Relaxed structures from a DFT study of Sc on Pt's site at the coherent twin boundary on (111) in Pt (Fm-3m)

They can include metastable forms and reference structures, such as a clean host or a free molecule. Learned potentials proposed many of the starting structures, and made any amorphous part.

A guest at one site (Pt191Sc), relaxed in r2SCAN:
192
Lattice="8.3613 -4.8274 0 0 9.6548 0 0 0 36.4897" pbc="T T T"
Pt 5.574 -3.218 2.231
Pt 1.398 -0.805 2.238
Pt 4.176 -0.805 2.238
Pt 6.956 -0.798 2.222
Pt 0.002 1.613 2.238
Pt 5.572 1.613 2.238
Pt 1.391 4.019 2.238
Pt 4.183 4.019 2.238
Pt 6.98 4.03 2.222
Pt 0 6.437 2.231
Pt 2.787 6.423 2.222
Pt 2.787 1.609 2.254
Pt 6.97 -4.02 4.508
Pt 5.571 -1.609 4.508
Pt 8.348 -1.601 4.494
Pt 1.395 0.805 4.532
Pt 4.179 0.805 4.532
Pt 6.966 0.807 4.508
Pt 2.787 3.217 4.532
Pt 5.588 3.226 4.494
Pt 1.393 5.629 4.508
Pt 4.182 5.629 4.508
Pt 0.003 8.046 4.508
Pt 2.787 8.03 4.494
Pt 4.182 -2.403 6.782
Pt 6.976 -2.42 6.782
Pt 2.787 0.009 6.812
Pt 5.583 -0.005 6.788
Pt 1.401 2.409 6.812
Pt 4.173 2.409 6.812
Pt 6.959 2.407 6.782
Pt 0.01 4.823 6.782
Pt 2.787 4.837 6.788
Pt 5.564 4.823 6.782
Pt 8.353 4.823 6.788
Pt 1.392 7.252 6.782
Pt 5.574 -3.218 9.085
Pt 1.397 -0.797 9.085
Pt 4.177 -0.797 9.085
Pt 6.971 -0.806 9.085
Pt 0.009 1.608 9.085
Sc 2.787 1.609 9.085
Pt 5.566 1.608 9.085
Pt 1.399 4.016 9.085
Pt 4.176 4.016 9.085
Pt 6.965 4.021 9.085
Pt 0 6.437 9.085
Pt 2.787 6.44 9.085
Pt 4.182 -2.403 11.389
Pt 6.976 -2.42 11.389
Pt 2.787 0.009 11.359
Pt 5.583 -0.005 11.382
Pt 1.401 2.409 11.359
Pt 4.173 2.409 11.359
Pt 6.959 2.407 11.389
Pt 0.01 4.823 11.389
Pt 2.787 4.837 11.382
Pt 5.564 4.823 11.389
Pt 8.353 4.823 11.382
Pt 1.392 7.252 11.389
Pt 1.395 0.805 13.639
Pt 4.179 0.805 13.639
Pt 2.787 3.217 13.639
Pt 6.97 -4.02 13.662
Pt 5.571 -1.609 13.662
Pt 8.348 -1.601 13.677
Pt 6.966 0.807 13.662
Pt 5.588 3.226 13.677
Pt 1.393 5.629 13.662
Pt 4.182 5.629 13.662
Pt 0.003 8.046 13.662
Pt 2.787 8.03 13.677
Pt 5.574 -3.218 15.94
Pt 1.398 -0.805 15.932
Pt 4.176 -0.805 15.932
Pt 6.956 -0.798 15.949
Pt 0.002 1.613 15.932
Pt 2.787 1.609 15.917
Pt 5.572 1.613 15.932
Pt 1.391 4.019 15.932
Pt 4.183 4.019 15.932
Pt 6.98 4.03 15.949
Pt 0 6.437 15.94
Pt 2.787 6.423 15.949
Pt 4.181 -2.413 18.215
Pt 6.968 -2.415 18.215
Pt 0.001 0.001 18.211
Pt 2.787 0.001 18.204
Pt 5.573 0.001 18.211
Pt 1.394 2.413 18.204
Pt 4.18 2.413 18.204
Pt 6.967 2.413 18.215
Pt 0.001 4.827 18.215
Pt 2.787 4.826 18.211
Pt 5.573 4.827 18.215
Pt 1.393 7.242 18.215
Pt 6.967 -4.023 20.489
Pt 2.787 -1.608 20.487
Pt 5.575 -1.609 20.489
Pt 1.393 0.804 20.48
Pt 4.181 0.804 20.48
Pt 6.968 0.804 20.489
Pt 0.001 3.218 20.487
Pt 2.787 3.219 20.48
Pt 5.573 3.218 20.487
Pt 1.394 5.633 20.489
Pt 4.18 5.633 20.489
Pt -0.001 8.045 20.489
Pt 5.574 -3.218 22.763
Pt 1.393 -0.803 22.758
Pt 4.181 -0.803 22.758
Pt 6.969 -0.805 22.762
Pt 0.001 1.608 22.758
Pt 2.787 1.609 22.753
Pt 5.573 1.608 22.758
Pt 1.395 4.022 22.758
Pt 4.179 4.022 22.758
Pt 6.967 4.022 22.762
Pt 0 6.437 22.763
Pt 2.787 6.438 22.762
Pt 4.181 -2.413 25.031
Pt 6.968 -2.414 25.031
Pt 0 0 25.03
Pt 2.787 0.001 25.028
Pt 5.574 0 25.03
Pt 1.394 2.413 25.028
Pt 4.18 2.413 25.028
Pt 6.967 2.413 25.031
Pt 0.001 4.827 25.031
Pt 2.787 4.827 25.03
Pt 5.573 4.827 25.031
Pt 1.393 7.242 25.031
Pt 6.968 -4.022 27.33
Pt 2.787 -1.609 27.33
Pt 5.574 -1.609 27.33
Pt 1.394 0.805 27.33
Pt 4.181 0.805 27.33
Pt 6.967 0.805 27.33
Pt 0 3.218 27.33
Pt 2.787 3.218 27.33
Pt 5.575 3.218 27.33
Pt 1.393 5.631 27.33
Pt 4.181 5.631 27.33
Pt 0.001 8.046 27.33
Pt 4.181 -2.413 29.63
Pt 6.968 -2.414 29.63
Pt 0 0 29.631
Pt 2.787 0.001 29.632
Pt 5.574 0 29.631
Pt 1.394 2.413 29.632
Pt 4.18 2.413 29.632
Pt 6.967 2.413 29.63
Pt 0.001 4.827 29.63
Pt 2.787 4.827 29.631
Pt 5.573 4.827 29.63
Pt 1.393 7.242 29.63
Pt 5.574 -3.218 31.897
Pt 1.393 -0.803 31.902
Pt 4.181 -0.803 31.902
Pt 6.969 -0.805 31.899
Pt 0.001 1.608 31.902
Pt 2.787 1.609 31.907
Pt 5.573 1.608 31.902
Pt 1.395 4.022 31.902
Pt 4.179 4.022 31.902
Pt 6.967 4.022 31.899
Pt 0 6.437 31.897
Pt 2.787 6.438 31.899
Pt 6.967 -4.023 34.171
Pt 2.787 -1.608 34.174
Pt 5.575 -1.609 34.171
Pt 1.393 0.804 34.181
Pt 4.181 0.804 34.181
Pt 6.968 0.804 34.171
Pt 0.001 3.218 34.174
Pt 2.787 3.219 34.181
Pt 5.573 3.218 34.174
Pt 1.394 5.633 34.171
Pt 4.18 5.633 34.171
Pt -0.001 8.045 34.171
Pt 4.181 -2.413 36.445
Pt 6.968 -2.415 36.445
Pt 0.001 0.001 36.449
Pt 5.573 0.001 36.449
Pt 6.967 2.413 36.445
Pt 0.001 4.827 36.445
Pt 2.787 4.826 36.449
Pt 5.573 4.827 36.445
Pt 1.393 7.242 36.445
Pt 2.787 0.001 36.456
Pt 1.394 2.413 36.456
Pt 4.18 2.413 36.456

A guest at one site (Pt191Sc), relaxed in r2SCAN:
192
Lattice="8.3613 -4.8274 0 0 9.6548 0 0 0 36.4897" pbc="T T T"
Pt 5.561 -3.211 2.221
Pt 4.18 -0.803 2.233
Pt 6.967 -0.806 2.233
Pt 2.8 1.617 2.221
Pt 5.576 1.609 2.233
Pt 1.395 4.021 2.233
Pt 4.182 4.025 2.233
Pt 0 6.422 2.221
Pt 2.785 6.436 2.233
Pt 1.393 -0.804 2.259
Pt 0 1.608 2.259
Pt 6.968 4.023 2.259
Pt 6.98 -4.03 4.541
Pt 2.799 -1.616 4.515
Pt 5.59 -1.616 4.511
Pt 1.381 0.797 4.541
Pt 4.167 0.794 4.511
Pt 6.966 0.822 4.511
Pt 0 3.231 4.515
Pt 2.771 3.211 4.511
Pt 5.563 3.212 4.515
Pt 1.395 5.649 4.511
Pt 4.195 5.622 4.511
Pt 0 8.06 4.541
Pt 4.187 -2.418 6.777
Pt 6.979 -2.425 6.787
Sc 0 0 6.838
Pt 2.772 -0.004 6.787
Pt 5.574 0 6.771
Pt 1.383 2.402 6.787
Pt 4.174 2.41 6.777
Pt 6.972 2.429 6.787
Pt 0 4.835 6.777
Pt 2.787 4.827 6.771
Pt 5.589 4.824 6.787
Pt 1.389 7.256 6.787
Pt 5.574 -3.218 9.085
Pt 1.414 -0.816 9.086
Pt 4.184 -0.802 9.076
Pt 6.963 -0.803 9.076
Pt 0 1.632 9.086
Pt 2.787 1.609 9.085
Pt 5.575 1.604 9.076
Pt 1.398 4.025 9.076
Pt 4.177 4.026 9.076
Pt 6.948 4.011 9.086
Pt 0 6.437 9.085
Pt 2.786 6.432 9.076
Pt 4.171 -2.408 11.382
Pt 6.959 -2.417 11.393
Pt 0 0 11.379
Pt 2.789 0.009 11.393
Pt 5.574 0 11.386
Pt 1.402 2.411 11.393
Pt 4.19 2.419 11.382
Pt 6.975 2.408 11.393
Pt 0 4.816 11.382
Pt 2.787 4.827 11.386
Pt 5.573 4.836 11.393
Pt 1.387 7.235 11.393
Pt 6.967 -4.023 13.66
Pt 2.784 -1.608 13.658
Pt 5.568 -1.608 13.663
Pt 1.394 0.805 13.66
Pt 4.185 0.809 13.663
Pt 6.969 0.799 13.663
Pt 0 3.215 13.658
Pt 2.793 3.22 13.663
Pt 5.577 3.22 13.658
Pt 1.392 5.626 13.663
Pt 4.177 5.636 13.663
Pt 0 8.045 13.66
Pt 5.573 -3.218 15.936
Pt 1.393 -0.804 15.933
Pt 4.179 -0.804 15.935
Pt 6.968 -0.806 15.935
Pt 0 1.609 15.933
Pt 2.788 1.61 15.936
Pt 5.575 1.61 15.935
Pt 1.394 4.021 15.935
Pt 4.182 4.023 15.935
Pt 6.968 4.023 15.933
Pt 0 6.435 15.936
Pt 2.786 6.437 15.935
Pt 4.181 -2.414 18.211
Pt 6.968 -2.413 18.209
Pt 0 0 18.208
Pt 2.787 0 18.209
Pt 5.574 0 18.211
Pt 1.393 2.414 18.209
Pt 4.18 2.414 18.211
Pt 6.967 2.414 18.209
Pt 0 4.828 18.211
Pt 2.787 4.827 18.211
Pt 5.574 4.827 18.209
Pt 1.394 7.241 18.209
Pt 6.968 -4.023 20.484
Pt 2.787 -1.609 20.485
Pt 5.575 -1.609 20.485
Pt 1.393 0.804 20.484
Pt 4.18 0.804 20.485
Pt 6.968 0.805 20.485
Pt 0 3.218 20.485
Pt 2.787 3.218 20.485
Pt 5.574 3.218 20.485
Pt 1.394 5.632 20.485
Pt 4.181 5.632 20.485
Pt 0 8.046 20.484
Pt 5.574 -3.218 22.758
Pt 1.393 -0.804 22.758
Pt 4.18 -0.805 22.758
Pt 6.968 -0.805 22.758
Pt 0 1.609 22.758
Pt 2.787 1.609 22.758
Pt 5.574 1.609 22.758
Pt 1.393 4.023 22.758
Pt 4.181 4.023 22.758
Pt 6.968 4.023 22.758
Pt 0 6.437 22.758
Pt 2.787 6.437 22.758
Pt 4.181 -2.414 25.028
Pt 6.968 -2.414 25.029
Pt 0 0 25.03
Pt 2.787 0 25.029
Pt 5.574 0 25.028
Pt 1.393 2.413 25.029
Pt 4.181 2.414 25.028
Pt 6.968 2.414 25.029
Pt 0 4.827 25.028
Pt 2.787 4.827 25.028
Pt 5.575 4.827 25.029
Pt 1.393 7.242 25.029
Pt 6.967 -4.023 27.332
Pt 2.787 -1.609 27.329
Pt 5.574 -1.609 27.328
Pt 1.394 0.805 27.332
Pt 4.181 0.805 27.328
Pt 6.968 0.804 27.328
Pt 0 3.218 27.329
Pt 2.787 3.218 27.328
Pt 5.574 3.218 27.329
Pt 1.394 5.632 27.328
Pt 4.18 5.632 27.328
Pt 0 8.045 27.332
Pt 4.182 -2.415 29.627
Pt 6.969 -2.414 29.631
Pt 0 0 29.636
Pt 2.786 -0.001 29.631
Pt 5.574 0 29.626
Pt 1.392 2.413 29.631
Pt 4.179 2.413 29.627
Pt 6.967 2.415 29.631
Pt 0 4.829 29.627
Pt 2.787 4.827 29.626
Pt 5.575 4.827 29.631
Pt 1.394 7.242 29.631
Pt 5.575 -3.219 31.899
Pt 1.394 -0.805 31.906
Pt 4.181 -0.805 31.896
Pt 6.968 -0.804 31.896
Pt 0 1.61 31.906
Pt 2.786 1.609 31.899
Pt 5.574 1.609 31.896
Pt 1.393 4.023 31.896
Pt 4.18 4.022 31.896
Pt 6.967 4.022 31.906
Pt 0 6.437 31.899
Pt 2.788 6.436 31.896
Pt 6.969 -4.024 34.18
Pt 2.787 -1.609 34.174
Pt 5.576 -1.609 34.169
Pt 1.392 0.804 34.18
Pt 4.18 0.803 34.169
Pt 6.967 0.806 34.169
Pt 0 3.218 34.174
Pt 2.786 3.218 34.169
Pt 5.575 3.219 34.174
Pt 1.394 5.633 34.169
Pt 4.181 5.631 34.169
Pt 0 8.047 34.18
Pt 4.171 -2.408 36.436
Pt 5.574 0 36.445
Pt 4.19 2.419 36.436
Pt 0 4.816 36.436
Pt 2.787 4.827 36.445
Pt 6.966 -2.417 36.452
Pt 0 0 36.47
Pt 2.785 0.003 36.452
Pt 1.395 2.41 36.452
Pt 6.972 2.414 36.452
Pt 5.577 4.83 36.452
Pt 1.39 7.242 36.452

A guest at one site (Pt191Sc), relaxed in r2SCAN:
192
Lattice="8.3613 -4.8274 0 0 9.6548 0 0 0 36.4897" pbc="T T T"
Pt 4.19 -0.81 2.241
Pt 6.98 -0.809 2.24
Pt 5.564 1.601 2.24
Pt 8.359 1.622 2.24
Pt 1.394 4.034 2.241
Pt 4.168 4.018 2.24
Pt 6.958 4.017 2.241
Pt 2.789 6.45 2.24
Pt 5.584 6.428 2.24
Pt 1.394 -0.795 2.254
Pt 0.008 1.605 2.254
Pt 2.779 1.605 2.254
Pt 6.983 -4.023 4.514
Pt 2.779 -1.596 4.514
Pt 5.574 -1.609 4.513
Sc 1.394 0.805 4.52
Pt 4.165 0.804 4.514
Pt 6.968 0.805 4.513
Pt 0.008 3.205 4.514
Pt 2.779 3.205 4.514
Pt 5.574 3.218 4.513
Pt 1.394 5.632 4.513
Pt 4.181 5.632 4.513
Pt 0.008 8.059 4.514
Pt 6.958 -2.408 6.783
Pt 0.008 0.004 6.773
Pt 2.78 0.004 6.773
Pt 5.564 0.008 6.784
Pt 8.359 -0.013 6.784
Pt 1.394 2.405 6.773
Pt 4.19 2.419 6.783
Pt 6.98 2.418 6.784
Pt 2.789 4.815 6.784
Pt 5.584 4.836 6.784
Pt 1.394 7.23 6.783
Pt 4.168 7.245 6.784
Pt 1.394 -0.801 9.07
Pt 4.215 -0.825 9.107
Pt 6.985 -0.806 9.091
Pt 0.003 1.607 9.07
Pt 2.784 1.607 9.07
Pt 5.564 1.595 9.091
Pt 8.354 1.625 9.091
Pt 4.164 4.021 9.091
Pt 6.933 4.003 9.107
Pt 1.394 4.063 9.107
Pt 5.584 6.423 9.091
Pt 2.794 6.452 9.091
Pt 6.972 -2.416 11.388
Pt 0 0 11.378
Pt 2.787 0 11.378
Pt 5.578 -0.001 11.4
Pt 8.36 0.004 11.4
Pt 1.394 2.414 11.378
Pt 4.176 2.411 11.388
Pt 6.965 2.411 11.4
Pt 2.788 4.831 11.4
Pt 5.57 4.826 11.4
Pt 1.394 7.246 11.388
Pt 4.183 7.238 11.4
Pt 6.97 -4.024 13.66
Pt 2.787 -1.607 13.66
Pt 5.576 -1.61 13.666
Pt 1.394 0.805 13.651
Pt 4.179 0.804 13.66
Pt 6.968 0.805 13.666
Pt 0.002 3.217 13.66
Pt 2.785 3.217 13.66
Pt 5.572 3.217 13.666
Pt 1.394 5.635 13.666
Pt 4.181 5.632 13.666
Pt 0 8.048 13.66
Pt 5.574 -3.218 15.936
Pt 1.394 -0.804 15.932
Pt 4.18 -0.804 15.935
Pt 6.968 -0.805 15.936
Pt 0.001 1.609 15.932
Pt 2.787 1.609 15.932
Pt 5.574 1.609 15.936
Pt 1.394 4.022 15.935
Pt 4.181 4.023 15.936
Pt 6.969 4.023 15.935
Pt 0 6.437 15.936
Pt 2.787 6.437 15.936
Pt 4.181 -2.414 18.21
Pt 6.968 -2.414 18.21
Pt 0 0 18.208
Pt 2.787 0 18.208
Pt 5.574 0 18.21
Pt 1.394 2.413 18.208
Pt 4.18 2.413 18.21
Pt 6.968 2.414 18.21
Pt 0 4.827 18.21
Pt 2.787 4.827 18.21
Pt 5.574 4.827 18.21
Pt 1.394 7.242 18.21
Pt 6.968 -4.023 20.484
Pt 2.787 -1.609 20.484
Pt 5.575 -1.609 20.485
Pt 1.394 0.805 20.484
Pt 4.18 0.804 20.484
Pt 6.968 0.805 20.485
Pt 0 3.218 20.484
Pt 2.787 3.218 20.484
Pt 5.574 3.218 20.485
Pt 1.394 5.633 20.485
Pt 4.181 5.632 20.485
Pt 0 8.046 20.484
Pt 5.575 -3.218 22.758
Pt 1.394 -0.804 22.758
Pt 4.181 -0.805 22.758
Pt 6.968 -0.805 22.758
Pt 0 1.609 22.758
Pt 2.787 1.609 22.758
Pt 5.574 1.609 22.758
Pt 1.394 4.023 22.758
Pt 4.18 4.023 22.758
Pt 6.968 4.023 22.758
Pt 0 6.437 22.758
Pt 2.787 6.437 22.758
Pt 4.18 -2.413 25.027
Pt 6.968 -2.414 25.028
Pt 0.001 0 25.029
Pt 2.787 0 25.029
Pt 5.574 0 25.027
Pt 1.394 2.413 25.029
Pt 4.18 2.413 25.028
Pt 6.968 2.414 25.027
Pt 0 4.827 25.027
Pt 2.787 4.827 25.027
Pt 5.575 4.827 25.027
Pt 1.394 7.242 25.028
Pt 6.968 -4.023 27.329
Pt 2.787 -1.609 27.329
Pt 5.575 -1.61 27.326
Pt 1.394 0.805 27.333
Pt 4.18 0.804 27.329
Pt 6.968 0.805 27.324
Pt 0.001 3.218 27.329
Pt 2.786 3.218 27.329
Pt 5.573 3.218 27.326
Pt 1.394 5.633 27.326
Pt 4.181 5.632 27.324
Pt 0 8.046 27.329
Pt 4.181 -2.414 29.625
Pt 6.968 -2.414 29.628
Pt -0.001 0 29.634
Pt 2.788 0 29.634
Pt 5.575 0 29.625
Pt 1.394 2.414 29.634
Pt 4.18 2.413 29.628
Pt 6.967 2.414 29.625
Pt 0 4.828 29.625
Pt 2.787 4.828 29.625
Pt 5.574 4.827 29.625
Pt 1.394 7.242 29.628
Pt 5.574 -3.219 31.895
Pt 1.394 -0.804 31.903
Pt 4.179 -0.804 31.898
Pt 6.969 -0.804 31.895
Pt 0.001 1.609 31.903
Pt 2.786 1.609 31.903
Pt 5.574 1.608 31.895
Pt 1.394 4.021 31.898
Pt 4.18 4.023 31.895
Pt 6.969 4.024 31.898
Pt -0.001 6.437 31.895
Pt 2.788 6.437 31.895
Pt 6.97 -4.019 34.174
Pt 5.563 -1.603 34.16
Pt 8.359 -1.613 34.174
Pt 1.394 0.805 34.188
Pt 4.179 0.808 34.174
Pt 6.968 0.805 34.169
Pt 2.789 3.215 34.174
Pt 5.585 3.225 34.16
Pt 1.394 5.619 34.16
Pt 4.181 5.632 34.169
Pt 0.004 8.046 34.174
Pt 2.783 8.046 34.174
Pt 6.952 -2.405 36.432
Pt 5.573 0.003 36.448
Pt 8.36 -0.003 36.448
Pt 4.197 2.423 36.432
Pt 6.971 2.414 36.448
Pt 2.789 4.825 36.448
Pt 5.576 4.83 36.448
Pt 1.394 7.223 36.432
Pt 4.178 7.241 36.448
Pt 0 0 36.466
Pt 2.787 0 36.466
Pt 1.394 2.414 36.466

A guest at one site (Pt191Sc), relaxed in r2SCAN:
192
Lattice="8.3613 -4.8274 0 0 9.6548 0 0 0 36.4897" pbc="T T T"
Pt 5.574 -3.218 2.24
Pt 1.402 -0.792 2.239
Pt 4.173 -0.792 2.239
Pt 6.967 -0.804 2.239
Pt 0.015 1.61 2.239
Sc 2.787 1.609 2.235
Pt 5.559 1.61 2.239
Pt 1.401 4.009 2.239
Pt 4.174 4.009 2.239
Pt 6.969 4.023 2.239
Pt 0 6.437 2.24
Pt 2.787 6.436 2.239
Pt 6.979 -4.014 4.513
Pt 5.561 -1.604 4.513
Pt 8.351 -1.603 4.512
Pt 1.402 0.81 4.497
Pt 4.172 0.81 4.497
Pt 6.956 0.813 4.513
Pt 2.787 3.208 4.497
Pt 5.585 3.224 4.512
Pt 1.392 5.618 4.513
Pt 4.183 5.618 4.513
Pt 2.787 8.033 4.512
Pt 0.013 8.051 4.513
Pt 4.182 -2.413 6.789
Pt 6.968 -2.415 6.789
Pt 2.787 -0.001 6.771
Pt 5.588 -0.008 6.805
Pt 1.393 2.414 6.771
Pt 4.181 2.414 6.771
Pt 6.967 2.412 6.789
Pt 0.001 4.828 6.789
Pt 2.787 4.843 6.805
Pt 5.573 4.828 6.789
Pt 8.348 4.819 6.805
Pt 1.392 7.242 6.789
Pt 5.574 -3.218 9.092
Pt 1.388 -0.8 9.088
Pt 4.186 -0.8 9.088
Pt 6.984 -0.814 9.104
Pt 0.001 1.602 9.088
Pt 2.787 1.609 9.073
Pt 5.573 1.602 9.088
Pt 1.4 4.025 9.088
Pt 4.174 4.025 9.088
Pt 6.952 4.014 9.104
Pt 0 6.437 9.092
Pt 2.787 6.455 9.104
Pt 4.182 -2.411 11.394
Pt 6.969 -2.416 11.394
Pt 2.787 0.001 11.384
Pt 5.575 -0.001 11.393
Pt 1.395 2.413 11.384
Pt 4.18 2.413 11.384
Pt 6.966 2.411 11.394
Pt 0.003 4.827 11.394
Pt 2.787 4.829 11.393
Pt 5.571 4.827 11.394
Pt 8.36 4.827 11.393
Pt 1.392 7.244 11.394
Pt 6.968 -4.022 13.662
Pt 2.787 -1.608 13.662
Pt 5.573 -1.609 13.662
Pt 1.395 0.805 13.658
Pt 4.18 0.805 13.658
Pt 6.967 0.805 13.662
Pt 0.001 3.218 13.662
Pt 2.787 3.217 13.658
Pt 5.573 3.218 13.662
Pt 1.393 5.631 13.662
Pt 4.181 5.631 13.662
Pt 0.001 8.046 13.662
Pt 5.574 -3.218 15.934
Pt 1.394 -0.804 15.934
Pt 4.18 -0.804 15.934
Pt 6.968 -0.804 15.934
Pt 0 1.609 15.934
Pt 2.787 1.609 15.932
Pt 5.574 1.609 15.934
Pt 1.394 4.022 15.934
Pt 4.18 4.022 15.934
Pt 6.968 4.023 15.934
Pt 0 6.437 15.934
Pt 2.787 6.436 15.934
Pt 4.181 -2.414 18.209
Pt 6.968 -2.414 18.209
Pt 0 0 18.209
Pt 2.787 0 18.209
Pt 5.574 0 18.209
Pt 1.394 2.414 18.209
Pt 4.181 2.414 18.209
Pt 6.968 2.414 18.209
Pt 0 4.827 18.209
Pt 2.787 4.827 18.209
Pt 5.574 4.827 18.209
Pt 1.394 7.241 18.209
Pt 6.968 -4.023 20.483
Pt 2.787 -1.609 20.484
Pt 5.574 -1.609 20.483
Pt 1.394 0.805 20.484
Pt 4.18 0.805 20.484
Pt 6.968 0.804 20.483
Pt 0.001 3.218 20.484
Pt 2.787 3.218 20.484
Pt 5.574 3.218 20.484
Pt 1.394 5.632 20.483
Pt 4.18 5.632 20.483
Pt 0 8.046 20.483
Pt 5.574 -3.218 22.756
Pt 1.394 -0.804 22.757
Pt 4.18 -0.804 22.757
Pt 6.968 -0.804 22.756
Pt 0 1.609 22.757
Pt 2.787 1.609 22.759
Pt 5.574 1.609 22.757
Pt 1.394 4.022 22.757
Pt 4.18 4.022 22.757
Pt 6.968 4.023 22.756
Pt 0 6.437 22.756
Pt 2.787 6.436 22.756
Pt 4.18 -2.414 25.025
Pt 6.968 -2.413 25.025
Pt 0.002 0.001 25.027
Pt 2.787 0.001 25.03
Pt 5.573 0.001 25.027
Pt 1.394 2.413 25.03
Pt 4.18 2.413 25.03
Pt 6.968 2.414 25.025
Pt 0 4.827 25.025
Pt 2.787 4.825 25.027
Pt 5.575 4.827 25.025
Pt 1.394 7.241 25.025
Pt 6.967 -4.023 27.324
Pt 2.787 -1.609 27.326
Pt 5.575 -1.609 27.324
Pt 1.393 0.804 27.333
Pt 4.181 0.804 27.333
Pt 6.968 0.804 27.324
Pt 0 3.218 27.326
Pt 2.787 3.219 27.333
Pt 5.574 3.218 27.326
Pt 1.393 5.632 27.324
Pt 4.181 5.632 27.324
Pt 0 8.045 27.324
Pt 4.181 -2.413 29.623
Pt 6.968 -2.415 29.623
Pt 0.001 0.001 29.627
Pt 2.787 0.001 29.632
Pt 5.573 0.001 29.627
Pt 1.394 2.413 29.632
Pt 4.18 2.413 29.632
Pt 6.967 2.413 29.623
Pt 0.001 4.828 29.623
Pt 2.787 4.826 29.627
Pt 5.573 4.828 29.623
Pt 1.393 7.242 29.623
Pt 5.574 -3.218 31.895
Pt 1.398 -0.805 31.9
Pt 4.176 -0.805 31.9
Pt 6.956 -0.798 31.885
Pt 0.002 1.613 31.9
Pt 2.787 1.609 31.914
Pt 5.572 1.613 31.9
Pt 1.391 4.019 31.9
Pt 4.183 4.019 31.9
Pt 6.979 4.029 31.885
Pt 0 6.437 31.895
Pt 2.787 6.423 31.885
Pt 6.969 -4.02 34.172
Pt 5.571 -1.609 34.172
Pt 8.345 -1.6 34.156
Pt 1.393 0.804 34.189
Pt 4.181 0.804 34.189
Pt 6.966 0.808 34.172
Pt 2.787 3.218 34.189
Pt 5.59 3.228 34.156
Pt 1.392 5.629 34.172
Pt 4.182 5.629 34.172
Pt 0.003 8.045 34.172
Pt 2.787 8.027 34.156
Pt 4.183 -2.401 36.454
Pt 6.978 -2.422 36.454
Pt 2.787 0.008 36.466
Pt 5.584 -0.006 36.454
Pt 1.401 2.41 36.466
Pt 4.173 2.41 36.466
Pt 6.958 2.406 36.454
Pt 0.012 4.823 36.454
Pt 2.787 4.839 36.454
Pt 5.562 4.823 36.454
Pt 8.351 4.822 36.454
Pt 1.391 7.254 36.454
